Relaxed structures: R-3m RbTmS2(0001) on I-42d CuGaSe2(101)

8 cells of RbTmS2(0001) on 3 of CuGaSe2(101), with [1-100] along [11-1]; the film is strained by −1.5% and −4.0% in the plane and +1.8% along its normal. The learned potential PET-MAD placed the film on the substrate, for up to three pairs of terminations. DFT then relaxed up to 6 Å on each side of the interface, with the rest of the substrate held and the rest of the film rigid, and the same atoms of each slab alone.

The interface (30 Cu, 30 Ga, 24 Rb, 48 S, 60 Se and 24 Tm atoms), relaxed in r2SCAN+rVV10:
216
Lattice="-2.7971 6.1885 0 -13.9858 -6.1885 0 0 0 64" pbc="T T F"
Se -12.968 1.667 7.313
Se -7.374 1.667 7.313
Se -1.78 1.667 7.313
Cu -14.066 -5.806 8.004
Cu -11.269 0.382 8.004
Cu -5.675 0.382 8.004
Cu -14.308 -3.24 8.599
Cu -8.714 -3.24 8.599
Cu -5.917 2.949 8.599
Se -15.28 -0.962 8.896
Se -9.686 -0.962 8.896
Se -4.092 -0.962 8.896
Ga -13.901 1.01 9.405
Ga -8.307 1.01 9.405
Ga -2.712 1.01 9.405
Se -12.566 -3.348 10.15
Se -9.768 2.841 10.15
Se -4.174 2.84 10.15
Ga -11.184 -1.436 10.746
Ga -5.59 -1.436 10.746
Ga -2.793 4.752 10.746
Se -12.591 0.419 11.385
Se -6.996 0.419 11.385
Se -1.402 0.419 11.385
Cu -13.991 -3.923 11.988
Cu -11.194 2.265 11.988
Cu -5.6 2.265 11.988
Se -15.363 -2.063 12.612
Se -9.768 -2.063 12.612
Se -6.971 4.126 12.612
Cu -13.986 -0.2 13.236
Cu -8.392 -0.199 13.236
Cu -2.797 -0.199 13.236
Se -12.587 -4.535 13.84
Se -9.79 1.654 13.84
Se -4.196 1.654 13.84
Ga -11.189 -2.662 14.483
Ga -8.392 3.527 14.483
Ga -2.797 3.527 14.483
Se -12.609 -0.798 15.107
Se -7.015 -0.798 15.107
Se -4.217 5.39 15.107
Ga -13.986 -5.124 15.731
Ga -11.189 1.065 15.731
Ga -5.594 1.065 15.731
Se -9.79 -3.251 16.374
Se -6.993 2.938 16.374
Se -1.399 2.938 16.374
Cu -13.986 -1.397 16.978
Cu -8.392 -1.397 16.978
Cu -5.594 4.791 16.978
Se -15.363 0.466 17.602
Se -9.768 0.466 17.602
Se -4.174 0.466 17.602
Cu -11.189 -3.859 18.226
Cu -8.392 2.329 18.226
Cu -2.797 2.329 18.226
Se -12.587 -2.006 18.83
Se -6.993 -2.006 18.83
Se -4.196 4.183 18.83
Ga -11.189 -0.133 19.473
Ga -5.594 -0.133 19.473
Ga -2.797 6.055 19.473
Se -12.609 1.73 20.097
Se -7.014 1.73 20.097
Se -1.42 1.73 20.097
Ga -13.986 -2.595 20.721
Ga -8.392 -2.595 20.721
Ga -5.594 3.593 20.721
Se -15.384 -0.722 21.364
Se -9.79 -0.722 21.364
Se -4.196 -0.722 21.364
Cu -13.986 1.131 21.968
Cu -8.392 1.131 21.968
Cu -2.797 1.131 21.968
Se -12.566 -3.194 22.592
Se -9.768 2.994 22.592
Se -4.174 2.994 22.592
Cu -11.189 -1.331 23.216
Cu -5.594 -1.331 23.216
Cu -2.797 4.858 23.216
Se -12.587 0.523 23.82
Se -6.993 0.523 23.82
Se -1.399 0.523 23.82
Ga -13.986 -3.793 24.464
Ga -11.189 2.396 24.464
Ga -5.594 2.396 24.464
Se -15.406 -1.93 25.087
Se -9.812 -1.93 25.087
Se -7.014 4.259 25.087
Ga -13.986 -0.066 25.711
Ga -8.392 -0.066 25.711
Ga -2.797 -0.066 25.711
Se -9.784 1.795 26.338
Se -4.179 1.802 26.348
Se -12.562 -4.367 26.351
Cu -2.814 3.679 26.97
Cu -11.206 -2.489 27.057
Cu -8.41 3.65 27.071
Se -12.558 -0.571 27.626
Se -7.001 -0.631 27.599
Se -4.141 5.586 27.571
Cu -13.816 -4.998 28.314
Cu -5.439 1.085 28.268
Cu -10.962 1.239 28.372
Se -15.263 -3.117 28.699
Se -6.831 2.98 28.734
Se -9.66 -3.114 28.78
Ga -2.802 -1.236 29.407
Ga -13.978 -1.155 29.535
Ga -8.409 -1.124 29.56
Ga -9.094 2.697 29.589
Ga -11.743 -3.491 29.867
Ga -3.168 2.55 29.997
Se -15.468 0.541 30.324
Se -4.245 0.486 30.26
Se -9.875 0.531 30.392
Se -6.846 -1.813 31.182
Se -4.186 4.251 31.198
Se -12.653 -1.909 31.343
Rb -6.602 4.099 33.832
Rb -13.506 0.941 33.852
Rb -9.993 2.32 33.873
Rb -2.991 5.75 33.921
S -8.156 -1.665 36.033
S -4.322 3.802 36.041
S -11.661 -3.199 36.053
S -14.797 -0.856 36.074
S -4.667 -0.081 36.062
S -11.319 0.652 36.074
S -1.176 1.483 36.09
S -7.805 2.223 36.058
Tm -9.442 -3.459 37.533
Tm -5.952 -1.905 37.529
Tm -12.583 -1.168 37.533
Tm -2.462 -0.346 37.543
Tm -9.076 0.375 37.512
Tm -5.586 1.952 37.511
Tm -2.109 3.505 37.526
Tm -12.944 -4.99 37.559
S -10.368 -1.416 39.046
S -6.876 0.14 39.039
S -10.014 2.437 39.038
S -6.527 3.998 39.046
S -13.881 -2.95 39.059
S -13.513 0.899 39.054
S -3.39 1.7 39.051
S -3.035 5.551 39.057
Rb -11.653 -3.248 41.41
Rb -8.157 -1.7 41.41
Rb -14.8 -0.927 41.41
Rb -4.66 -0.153 41.41
Rb -11.303 0.62 41.41
Rb -1.164 1.394 41.41
Rb -7.807 2.167 41.41
Rb -4.311 3.715 41.41
S -12.936 -5.042 43.778
S -9.44 -3.495 43.778
S -5.943 -1.948 43.778
S -12.587 -1.175 43.778
S -2.447 -0.401 43.778
S -9.09 0.373 43.778
S -5.594 1.92 43.778
S -2.097 3.467 43.778
Tm -13.868 -2.99 45.281
Tm -10.372 -1.442 45.281
Tm -6.875 0.105 45.281
Tm -13.519 0.878 45.281
Tm -3.379 1.652 45.281
Tm -10.022 2.425 45.281
Tm -6.526 3.972 45.281
Tm -3.029 5.519 45.281
S -11.652 -3.258 46.785
S -8.156 -1.711 46.785
S -14.799 -0.937 46.785
S -4.659 -0.164 46.785
S -11.303 0.61 46.785
S -1.163 1.383 46.785
S -7.806 2.157 46.785
S -4.31 3.704 46.785
Rb -12.935 -5.053 49.152
Rb -9.439 -3.505 49.152
Rb -5.942 -1.958 49.152
Rb -12.585 -1.185 49.152
Rb -2.446 -0.411 49.152
Rb -9.089 0.362 49.152
Rb -5.593 1.91 49.152
Rb -2.096 3.457 49.152
S -13.859 -3.02 51.486
S -10.363 -1.473 51.486
S -6.867 0.074 51.486
S -13.519 0.865 51.492
S -3.37 1.622 51.486
S -10.023 2.413 51.492
S -6.527 3.96 51.492
S -3.03 5.507 51.492
Tm -14.789 -0.973 53.032
Tm -11.293 0.574 53.032
Tm -7.796 2.121 53.032
Tm -4.3 3.668 53.032
Tm -11.653 -3.265 53.053
Tm -8.156 -1.718 53.053
Tm -4.66 -0.171 53.053
Tm -1.163 1.376 53.053
S -12.93 -5.098 54.582
S -9.433 -3.551 54.582
S -5.937 -2.004 54.582
S -12.579 -1.242 54.574
S -2.441 -0.457 54.582
S -9.083 0.305 54.574
S -5.587 1.852 54.574
S -2.09 3.399 54.574
Rb -13.501 0.788 56.676
Rb -10.004 2.335 56.676
Rb -6.508 3.882 56.676
Rb -3.011 5.429 56.676

The strained slab of R-3m RbTmS2(0001) alone (24 Rb, 48 S and 24 Tm atoms), relaxed in r2SCAN+rVV10:
96
Lattice="-2.7971 6.1885 0 -13.9858 -6.1885 0 0 0 35.84" pbc="T T F"
Rb -13.529 0.981 6.644
Rb -10.037 2.528 6.644
Rb -6.539 4.077 6.644
Rb -3.041 5.622 6.643
S -11.664 -3.173 8.689
S -8.168 -1.626 8.69
S -14.803 -0.868 8.688
S -4.671 -0.079 8.689
S -11.307 0.679 8.689
S -1.175 1.468 8.688
S -7.811 2.227 8.688
S -4.315 3.774 8.688
Tm -12.949 -4.983 10.192
Tm -9.452 -3.436 10.193
Tm -5.956 -1.889 10.193
Tm -12.583 -1.151 10.177
Tm -2.459 -0.342 10.193
Tm -9.087 0.396 10.177
Tm -5.591 1.944 10.176
Tm -2.094 3.49 10.176
S -13.876 -2.944 11.683
S -10.379 -1.397 11.684
S -6.883 0.151 11.684
S -13.519 0.908 11.677
S -3.386 1.698 11.683
S -10.022 2.455 11.677
S -6.526 4.002 11.677
S -3.029 5.549 11.676
Rb -11.655 -3.239 14.051
Rb -8.158 -1.692 14.051
Rb -14.801 -0.918 14.051
Rb -4.662 -0.145 14.051
Rb -11.305 0.629 14.051
Rb -1.165 1.402 14.051
Rb -7.809 2.176 14.051
Rb -4.312 3.723 14.051
S -12.938 -5.034 16.42
S -9.441 -3.487 16.42
S -5.945 -1.94 16.42
S -12.588 -1.166 16.42
S -2.449 -0.393 16.42
S -9.092 0.381 16.42
S -5.595 1.928 16.42
S -2.099 3.475 16.42
Tm -13.87 -2.981 17.923
Tm -10.373 -1.434 17.923
Tm -6.877 0.113 17.923
Tm -13.52 0.887 17.923
Tm -3.381 1.66 17.923
Tm -10.024 2.434 17.923
Tm -6.527 3.981 17.923
Tm -3.031 5.528 17.923
S -11.654 -3.249 19.426
S -8.157 -1.702 19.426
S -14.801 -0.929 19.426
S -4.661 -0.155 19.426
S -11.304 0.618 19.426
S -1.165 1.392 19.426
S -7.808 2.166 19.426
S -4.311 3.713 19.426
Rb -12.937 -5.044 21.794
Rb -9.44 -3.497 21.794
Rb -5.944 -1.95 21.794
Rb -12.587 -1.176 21.794
Rb -2.447 -0.402 21.794
Rb -9.091 0.371 21.794
Rb -5.594 1.918 21.794
Rb -2.098 3.465 21.794
S -13.861 -3.011 24.128
S -10.365 -1.464 24.128
S -6.868 0.083 24.128
S -13.521 0.874 24.133
S -3.372 1.63 24.128
S -10.024 2.421 24.133
S -6.528 3.968 24.133
S -3.032 5.515 24.133
Tm -11.654 -3.257 25.695
Tm -8.158 -1.71 25.695
Tm -14.79 -0.964 25.674
Tm -4.661 -0.163 25.695
Tm -11.294 0.583 25.674
Tm -1.165 1.384 25.695
Tm -7.798 2.13 25.674
Tm -4.301 3.677 25.674
S -12.931 -5.09 27.224
S -9.435 -3.542 27.224
S -5.938 -1.995 27.224
S -12.581 -1.234 27.216
S -2.442 -0.448 27.224
S -9.084 0.313 27.216
S -5.588 1.861 27.216
S -2.091 3.408 27.216
Rb -13.502 0.796 29.318
Rb -10.006 2.344 29.318
Rb -6.509 3.891 29.318
Rb -3.013 5.438 29.318

The interface (30 Cu, 30 Ga, 24 Rb, 48 S, 60 Se and 24 Tm atoms), relaxed in r2SCAN+rVV10:
216
Lattice="-2.7971 6.1885 0 -13.9858 -6.1885 0 0 0 64" pbc="T T F"
Se -15.368 -0.883 7.389
Se -9.774 -0.883 7.389
Se -4.179 -0.883 7.389
Se -12.672 -3.274 8.401
Se -9.874 2.914 8.401
Se -4.28 2.914 8.401
Ga -14.379 0.838 8.578
Ga -8.784 0.838 8.578
Ga -3.19 0.838 8.578
Ga -11.201 -1.532 9.174
Ga -5.606 -1.532 9.174
Ga -2.809 4.657 9.174
Se -12.502 0.423 9.954
Se -6.907 0.423 9.954
Se -1.313 0.423 9.954
Cu -13.873 -3.852 10.394
Cu -11.076 2.336 10.394
Cu -5.482 2.336 10.394
Se -15.382 -2.083 11.091
Se -9.787 -2.083 11.091
Se -6.99 4.105 11.091
Cu -14.018 -0.21 11.707
Cu -8.424 -0.21 11.707
Cu -2.829 -0.21 11.707
Se -12.592 -4.522 12.325
Se -9.795 1.666 12.325
Se -4.201 1.666 12.325
Ga -11.189 -2.662 12.966
Ga -8.392 3.527 12.966
Ga -2.797 3.527 12.966
Se -12.609 -0.798 13.59
Se -7.015 -0.798 13.59
Se -4.217 5.39 13.59
Ga -13.986 -5.124 14.214
Ga -11.189 1.065 14.214
Ga -5.594 1.065 14.214
Se -9.79 -3.251 14.857
Se -6.993 2.938 14.857
Se -1.399 2.938 14.857
Cu -13.986 -1.397 15.461
Cu -8.392 -1.397 15.461
Cu -5.594 4.791 15.461
Se -15.363 0.466 16.085
Se -9.768 0.466 16.085
Se -4.174 0.466 16.085
Cu -11.189 -3.859 16.709
Cu -8.392 2.329 16.709
Cu -2.797 2.329 16.709
Se -12.587 -2.006 17.313
Se -6.993 -2.006 17.313
Se -4.196 4.183 17.313
Ga -11.189 -0.133 17.956
Ga -5.594 -0.133 17.956
Ga -2.797 6.055 17.956
Se -12.609 1.73 18.58
Se -7.014 1.73 18.58
Se -1.42 1.73 18.58
Ga -13.986 -2.595 19.204
Ga -8.392 -2.595 19.204
Ga -5.594 3.593 19.204
Se -15.384 -0.722 19.847
Se -9.79 -0.722 19.847
Se -4.196 -0.722 19.847
Cu -13.986 1.131 20.451
Cu -8.392 1.131 20.451
Cu -2.797 1.131 20.451
Se -12.566 -3.194 21.075
Se -9.768 2.994 21.075
Se -4.174 2.994 21.075
Cu -11.189 -1.331 21.699
Cu -5.594 -1.331 21.699
Cu -2.797 4.858 21.699
Se -12.587 0.523 22.303
Se -6.993 0.523 22.303
Se -1.399 0.523 22.303
Ga -13.986 -3.793 22.947
Ga -11.189 2.396 22.947
Ga -5.594 2.396 22.947
Se -15.406 -1.93 23.57
Se -9.812 -1.93 23.57
Se -7.014 4.259 23.57
Ga -13.986 -0.066 24.194
Ga -8.392 -0.066 24.194
Ga -2.797 -0.066 24.194
Se -12.587 -4.382 24.837
Se -9.79 1.806 24.837
Se -4.196 1.806 24.837
Cu -11.189 -2.529 25.442
Cu -8.392 3.66 25.442
Cu -2.797 3.66 25.442
Se -12.566 -0.665 26.066
Se -6.971 -0.665 26.066
Se -4.174 5.523 26.066
Cu -13.991 -4.985 26.686
Cu -11.206 1.199 26.663
Cu -5.565 1.171 26.696
Se -9.809 -3.152 27.291
Se -6.973 3.027 27.26
Se -1.401 3.051 27.308
Ga -14.003 -1.257 27.921
Ga -8.41 -1.284 27.907
Ga -5.57 4.889 27.93
Se -9.84 0.599 28.531
Se -4.121 0.633 28.539
Se -12.608 -5.545 28.572
Ga -8.354 2.425 29.149
Ga -11.138 -3.701 29.252
Ga -2.645 2.444 29.319
Se -6.883 -1.802 29.765
Se -12.531 -1.744 29.832
Se -4.089 4.385 29.843
Cu -5.865 0.391 30.015
Cu -11.557 0.536 30.115
Cu -0.322 0.481 30.151
Cu -5.671 2.951 30.599
Cu -14.055 -3.112 30.808
Cu -8.467 -3.043 30.767
Se -7.41 1.657 31.202
Se -10.196 -4.305 31.38
Se -1.76 1.764 31.462
Rb -13.231 -0.486 33.823
Rb -2.87 4.527 33.842
Rb -9.863 1.422 33.852
Rb -6.331 3.124 33.993
S -11.464 -4.341 35.94
S -7.969 -2.736 36.012
S -14.638 -2.018 36.014
S -11.103 -0.449 36.004
S -1.004 0.34 36.016
S -7.628 1.146 36.021
S -4.124 2.683 36.047
S -4.498 -1.155 36.083
Tm -12.386 -2.298 37.454
Tm -8.897 -0.711 37.479
Tm -15.549 0.072 37.473
Tm -5.421 0.86 37.514
Tm -12.065 1.619 37.465
Tm -1.912 2.368 37.502
Tm -8.578 3.19 37.522
Tm -5.068 4.739 37.539
S -13.671 -4.077 38.993
S -10.193 -2.531 38.982
S -6.71 -0.955 39.023
S -13.324 -0.228 38.972
S -3.204 0.591 39.033
S -9.851 1.336 38.999
S -6.352 2.903 39.031
S -2.832 4.44 39.013
Rb -11.47 -4.357 41.368
Rb -7.973 -2.81 41.368
Rb -14.617 -2.036 41.368
Rb -4.477 -1.262 41.368
Rb -11.12 -0.489 41.368
Rb -0.981 0.285 41.368
Rb -7.624 1.058 41.368
Rb -4.127 2.605 41.368
S -12.403 -2.284 43.736
S -8.907 -0.737 43.736
S -15.55 0.037 43.736
S -5.411 0.81 43.736
S -12.054 1.584 43.736
S -1.914 2.357 43.736
S -8.557 3.131 43.736
S -5.061 4.678 43.736
Tm -13.685 -4.099 45.24
Tm -10.189 -2.552 45.24
Tm -6.692 -1.005 45.24
Tm -13.336 -0.231 45.24
Tm -3.196 0.543 45.24
Tm -9.839 1.316 45.24
Tm -6.343 2.863 45.24
Tm -2.846 4.41 45.24
S -11.469 -4.367 46.743
S -7.973 -2.82 46.743
S -14.616 -2.047 46.743
S -4.476 -1.273 46.743
S -11.12 -0.499 46.743
S -0.98 0.274 46.743
S -7.623 1.048 46.743
S -4.127 2.595 46.743
Rb -12.402 -2.294 49.11
Rb -8.906 -0.747 49.11
Rb -15.549 0.027 49.11
Rb -5.41 0.8 49.11
Rb -12.053 1.574 49.11
Rb -1.913 2.347 49.11
Rb -8.556 3.121 49.11
Rb -5.06 4.668 49.11
S -13.676 -4.129 51.445
S -10.18 -2.582 51.445
S -6.683 -1.035 51.445
S -3.187 0.512 51.445
S -13.336 -0.244 51.45
S -9.84 1.303 51.45
S -6.343 2.85 51.45
S -2.847 4.397 51.45
Tm -11.47 -4.375 53.011
Tm -7.973 -2.828 53.011
Tm -14.606 -2.082 52.991
Tm -4.477 -1.28 53.011
Tm -11.109 -0.535 52.991
Tm -0.98 0.267 53.011
Tm -7.613 1.012 52.991
Tm -4.117 2.559 52.991
S -12.396 -2.352 54.533
S -8.9 -0.804 54.533
S -15.544 -0.019 54.541
S -5.403 0.743 54.533
S -12.047 1.528 54.541
S -1.907 2.29 54.533
S -8.551 3.075 54.541
S -5.054 4.622 54.541
Rb -13.318 -0.321 56.634
Rb -9.821 1.226 56.634
Rb -6.325 2.773 56.634
Rb -2.828 4.32 56.634
